Relaxed structures: Al0.0625Ga0.9375As/Al0.625Ga0.375As0.625Sb0.375 on GaAs(001)

Each layer is strained to the substrate's lattice, and an alloy is one quasirandom cell.

A superlattice of the two layers (Al15As40Ga33Sb8), relaxed in r2SCAN:
96
Lattice="7.9917 0 0 0 7.9917 0 0 0 34.9937" pbc="T T T"
Al 0.005 0.007 0.633
Ga 3.992 0.076 0.699
Ga 3.97 3.929 0.732
Ga 0.022 3.995 0.662
As 1.981 0.013 2.096
As 6.011 0.015 2.083
As 1.98 3.982 2.135
As 6.007 3.985 2.09
Ga 1.98 1.989 3.544
Ga 6.009 1.999 3.526
Ga 1.999 6.002 3.519
Ga 5.991 5.997 3.5
As 3.999 1.996 4.934
As 3.999 5.996 4.932
As 7.987 5.997 4.933
As 7.987 1.995 4.965
Ga 3.998 0 6.357
Ga 3.996 3.996 6.354
Ga 7.99 4.002 6.363
Ga 7.989 7.985 6.366
As 2 3.998 7.778
As 5.991 3.998 7.779
As 1.999 7.989 7.779
As 5.991 7.989 7.779
Ga 1.998 1.998 9.199
Ga 5.993 1.996 9.194
Ga 1.998 5.993 9.201
Ga 5.992 5.995 9.196
As 3.999 1.993 10.619
As 7.987 1.991 10.62
As 4 5.998 10.616
As 7.987 6 10.62
Ga 4.006 3.999 12.026
Ga 7.979 3.995 12.028
Ga 3.997 7.988 12.047
Al 7.989 0 12.051
As 2 3.997 13.417
As 5.989 3.999 13.471
As 1.999 7.987 13.466
As 5.991 7.989 13.479
Ga 2.011 2.025 14.848
Ga 5.98 2.001 14.897
Ga 1.998 5.962 14.862
Ga 5.991 5.99 14.909
As 0.024 2.014 16.271
As 3.97 2.015 16.316
As 0.022 5.974 16.311
As 3.97 5.974 16.316
Al 0.098 0.019 17.669
Ga 0.015 3.972 17.743
Al 3.882 7.988 17.702
Ga 3.981 3.998 17.777
As 1.975 0.025 19.222
Sb 6.001 0.01 19.202
As 1.981 3.98 19.215
As 6.011 3.972 19.169
Ga 1.927 5.992 20.62
Al 1.99 2.007 20.691
Ga 5.995 2.099 20.726
Ga 6.074 5.877 20.658
As 3.995 2.046 22.14
As 7.989 2.03 22.141
As 0.002 5.956 22.139
Sb 4.001 5.97 22.188
Al 7.907 7.99 23.516
Al 4.11 0.137 23.642
Al 7.987 3.989 23.615
Al 3.994 3.881 23.743
Sb 1.972 0.028 25.127
As 6.049 0.043 25.117
As 1.954 3.926 25.083
As 6.03 3.964 25.117
Al 2 5.84 26.548
Ga 5.999 5.997 26.518
Al 6.106 2.007 26.612
Al 1.884 2.114 26.696
Sb 4.009 2.032 28.194
As 7.976 2.054 28.188
Sb 0.001 5.97 28.182
Sb 4 5.954 28.186
Al 0.092 0.13 29.657
Ga 7.961 3.914 29.78
Al 3.867 7.99 29.789
Ga 4.033 3.993 29.89
Sb 6.021 0.029 31.24
As 1.965 3.966 31.231
As 1.935 0.048 31.255
As 6.034 3.945 31.3
Ga 1.889 5.986 32.621
Al 1.988 2.019 32.739
Ga 6.119 5.907 32.717
Ga 5.991 2.059 32.849
As 0.025 2.014 34.218
As 3.963 2.02 34.22
As 0.032 5.982 34.211
Sb 3.981 5.981 34.16
